Relaxed point defects in GaCuTe2 (Pna21)

Each is one defect in a periodic cell, named by the atoms that it adds and removes. Nearby atoms may have rearranged, and its site needn't be the most stable one. Unless it was free, the lattice is the bulk crystal's, which may come from another functional.

One interstitial H atom (Cu12Ga12HTe24, charge -1), loosely relaxed in r2SCAN+rVV10:
49
Lattice="-7.3011 0 6.9749 0 -8.4509 6.9749 7.3011 8.4509 6.9749" pbc="T T T"
Te 0.552 1.011 2.753
Ga -0.635 -1.179 3.488
Te -0.643 -5.162 5.973
Te -4.134 0.93 5.98
Te -0.563 -1.109 6.123
Te 3.095 0.968 6.08
Te -0.526 3.278 6.067
Te 3.1 5.318 6.098
Cu 0.631 -3.168 6.981
Cu -2.961 -1.121 6.993
Ga 0.602 1.087 6.963
Ga 4.267 3.141 6.962
H 1.797 -5.388 8.004
Te -6.723 -3.291 9.496
Te 0.558 -3.288 9.526
Te 4.232 -1.079 9.534
Te -3.084 -1.049 9.538
Te 0.576 5.184 9.542
Te 4.217 7.365 9.492
Te -3.059 -5.398 9.593
Te 0.589 1.055 9.61
Te -3.033 3.034 9.604
Te 4.225 3.047 9.598
Cu -4.315 -7.485 10.412
Ga 3.049 -3.248 10.435
Cu 6.642 3.099 10.406
Cu -0.666 -5.343 10.504
Ga -4.253 -3.229 10.452
Ga -0.601 -1.136 10.456
Cu -4.319 0.985 10.508
Cu 2.991 0.96 10.477
Cu -0.648 3.114 10.478
Ga 3.044 5.225 10.464
Te 3.077 0.937 13.032
Te -0.56 3.244 13.026
Te -4.242 -3.172 13.086
Te -0.583 -1.121 13.093
Te 3.029 5.304 13.101
Te -0.456 7.544 13.139
Ga -3.009 -5.355 13.924
Cu 4.44 -1.105 13.912
Ga 0.601 1.067 13.95
Ga 4.231 3.124 13.924
Cu 0.588 5.368 13.917
Cu 0.718 -3.134 13.978
Cu -2.986 -1.113 13.961
Ga -6.224 -6.64 14.27
Te 0.565 1.02 16.575
Ga -0.621 -1.158 17.558

One interstitial H atom (Cu24Ga24HTe48, charge +1), loosely relaxed in r2SCAN+rVV10:
97
Lattice="-7.3011 -8.4509 -6.9749 -7.3011 8.4509 -6.9749 14.6021 0 -6.9749" pbc="T T T"
Te 0.627 1.067 -18.288
Ga 3.044 -3.172 -17.443
Ga -0.604 -1.096 -17.427
Cu -4.313 1.026 -17.413
Cu 3.011 1.032 -17.41
Te -4.244 0.985 -14.865
Te 3.056 0.993 -14.864
Te -0.597 3.23 -14.875
Te -4.266 -3.129 -14.796
Te 3.019 -3.118 -14.802
Te -7.917 -1.113 -14.795
Te -0.623 -1.109 -14.791
Te 3.045 5.332 -14.78
Ga 4.209 -5.287 -13.952
Ga -6.708 1.056 -13.953
Ga 0.597 1.052 -13.956
Ga -3.078 3.156 -13.957
Cu 0.627 -3.171 -13.931
Cu -10.312 -1.072 -13.933
Cu -3.017 -1.069 -13.927
Cu 4.272 -1.066 -13.931
Ga 4.242 3.147 -13.934
Cu 0.64 5.281 -13.937
H 8.354 -2.239 -12.746
Te -6.716 -3.25 -11.39
Te 0.577 -3.244 -11.38
Te -10.361 -1.013 -11.381
Te -3.06 -1.01 -11.374
Te 4.207 -1.011 -11.385
Te 0.592 5.207 -11.385
Te 7.885 5.199 -11.38
Te 4.241 7.44 -11.375
Te 0.599 -7.356 -11.304
Te -3.052 -5.352 -11.307
Te 4.208 -5.344 -11.319
Te -6.691 1.097 -11.31
Te 0.594 1.1 -11.32
Te 7.91 1.087 -11.31
Te -10.34 3.081 -11.316
Te -3.05 3.098 -11.318
Te 4.254 3.095 -11.302
Te 7.873 -3.267 -11.213
Ga -4.257 -3.171 -10.488
Ga -7.893 -1.084 -10.495
Ga -0.597 -1.078 -10.46
Ga -4.248 5.276 -10.465
Ga 3.054 5.274 -10.459
Ga -0.6 7.367 -10.46
Cu 6.553 -5.452 -10.414
Cu -7.955 -5.291 -10.443
Cu -0.659 -5.3 -10.442
Ga 3.022 -3.167 -10.445
Ga 10.466 -3.178 -10.424
Ga 6.621 -0.999 -10.402
Cu -4.3 1.038 -10.442
Cu 2.98 1.046 -10.442
Cu 10.299 1.038 -10.436
Cu -7.948 3.148 -10.443
Cu 6.65 3.144 -10.441
Cu -0.658 3.156 -10.449
Te -4.241 -7.473 -7.896
Te -7.911 -5.239 -7.881
Te -0.594 -5.23 -7.891
Te -4.256 0.989 -7.886
Te 3.043 0.989 -7.892
Te 10.352 0.988 -7.887
Te -7.907 3.229 -7.891
Te -0.601 3.221 -7.897
Te 6.698 3.223 -7.889
Te -4.258 -3.139 -7.833
Te 3.029 -3.116 -7.815
Te -7.945 -1.1 -7.837
Te -0.619 -1.112 -7.821
Te 6.674 -1.107 -7.789
Te -4.269 5.322 -7.823
Te -7.917 7.346 -7.82
Ga -6.689 -7.403 -6.97
Ga -3.053 -5.316 -6.985
Cu -6.698 -3.189 -6.951
Cu 0.63 -3.17 -6.956
Cu -3.02 -1.067 -6.963
Ga -6.718 1.07 -6.982
Ga 0.585 1.061 -6.975
Ga 7.892 1.074 -6.964
Ga 4.235 3.148 -6.974
Ga -3.058 3.156 -6.97
Cu -6.666 5.283 -6.957
Cu 0.635 5.276 -6.966
Cu 4.273 -1.057 -6.946
Cu 11.595 -1.055 -6.948
Te 0.589 -3.248 -4.405
Te -3.054 -1.003 -4.411
Te 4.237 -1.01 -4.397
Te 0.6 1.1 -4.33
Te -3.053 3.098 -4.326
Ga -0.579 -1.083 -3.486
Cu 2.995 1.04 -3.471

One interstitial H atom (Cu24Ga24HTe48, atomic moments summing to 0.7 μB), relaxed in r2SCAN+rVV10:
97
Lattice="-7.3011 -8.4509 -6.9749 -7.3011 8.4509 -6.9749 14.6021 0 -6.9749" pbc="T T T"
Te 0.494 1.283 -18.234
Ga 3.037 -3.137 -17.457
Ga -0.593 -0.99 -17.428
Cu -4.34 1.007 -17.428
Cu 2.922 1.094 -17.435
Te -4.244 1.007 -14.878
Te 3.065 1.002 -14.877
Te -4.259 -3.109 -14.797
Te 3.025 -3.095 -14.821
Te -7.924 -1.092 -14.8
Te -0.614 -1.12 -14.794
Te -0.546 3.194 -14.797
Te 3.054 5.348 -14.809
Ga 4.21 -5.288 -14.023
Ga -6.712 1.083 -13.967
Ga -3.045 3.168 -13.956
Ga 4.246 3.168 -13.955
Cu 0.637 -3.176 -13.935
Cu -10.32 -1.031 -13.936
Cu -3.01 -1.044 -13.938
Cu 4.301 -1.05 -13.947
Ga 0.621 1.018 -13.909
Cu 0.665 5.293 -13.926
Te 7.989 -3.148 -11.46
Te 4.151 -5.384 -11.395
Te -6.728 -3.208 -11.393
Te 0.588 -3.23 -11.383
Te -10.4 -0.958 -11.386
Te -3.058 -0.99 -11.388
Te 4.256 -1.016 -11.4
Te 0.591 5.226 -11.378
Te 7.873 5.285 -11.384
Te 4.244 7.443 -11.387
Te 0.58 -7.344 -11.33
Te -3.058 -5.331 -11.318
Te -6.688 1.122 -11.326
Te 0.619 1.095 -11.276
Te 7.898 1.149 -11.329
Te -10.339 3.113 -11.32
Te -3.048 3.116 -11.316
Te 4.248 3.113 -11.316
Cu -7.965 -5.271 -10.473
Cu -0.662 -5.28 -10.456
Ga 3.062 -3.172 -10.478
Ga -4.257 -3.148 -10.487
Ga 10.42 -3.137 -10.473
Ga -0.597 -1.079 -10.46
Ga 6.716 -1.057 -10.489
Ga -7.922 -1.037 -10.489
Cu 10.29 1.063 -10.476
Cu -7.947 3.173 -10.454
Cu -0.653 3.164 -10.45
Cu 6.648 3.207 -10.46
Ga -4.252 5.294 -10.474
Ga 3.053 5.29 -10.459
Ga -0.607 7.384 -10.467
Cu 6.463 -4.923 -10.352
Cu 3.02 1.035 -10.446
Cu -4.3 1.054 -10.449
H 5.731 -3.675 -9.734
Te -4.271 -7.429 -7.879
Te -7.913 -5.197 -7.921
Te -0.597 -5.206 -7.905
Te 6.68 -1.135 -7.852
Te -4.246 1.009 -7.898
Te 3.062 1 -7.894
Te 10.341 0.986 -7.926
Te -0.599 3.241 -7.9
Te 6.707 3.225 -7.905
Te -7.895 3.261 -7.903
Te -4.246 -3.098 -7.849
Te 3.041 -3.122 -7.837
Te -7.912 -1.077 -7.849
Te -0.604 -1.105 -7.822
Te -4.261 5.354 -7.835
Te -7.899 7.38 -7.816
Ga -3.058 -5.274 -6.985
Cu 0.652 -3.164 -6.958
Cu -6.651 -3.14 -7.033
Cu 4.292 -1.06 -6.967
Cu -2.999 -1.041 -6.97
Cu 11.604 -1.041 -6.967
Ga 7.877 1.044 -7.001
Ga -6.713 1.097 -6.989
Ga 0.593 1.077 -6.988
Ga -3.064 3.178 -6.99
Ga 4.246 3.165 -6.98
Cu -6.657 5.311 -6.961
Cu 0.638 5.299 -6.969
Ga -6.732 -7.329 -6.937
Te 0.586 -3.214 -4.403
Te -3.034 -0.969 -4.419
Te 4.234 -0.993 -4.412
Te -3.061 3.135 -4.352
Te 0.613 1.134 -4.348
Ga -0.579 -1.036 -3.485
Cu 2.996 1.058 -3.462
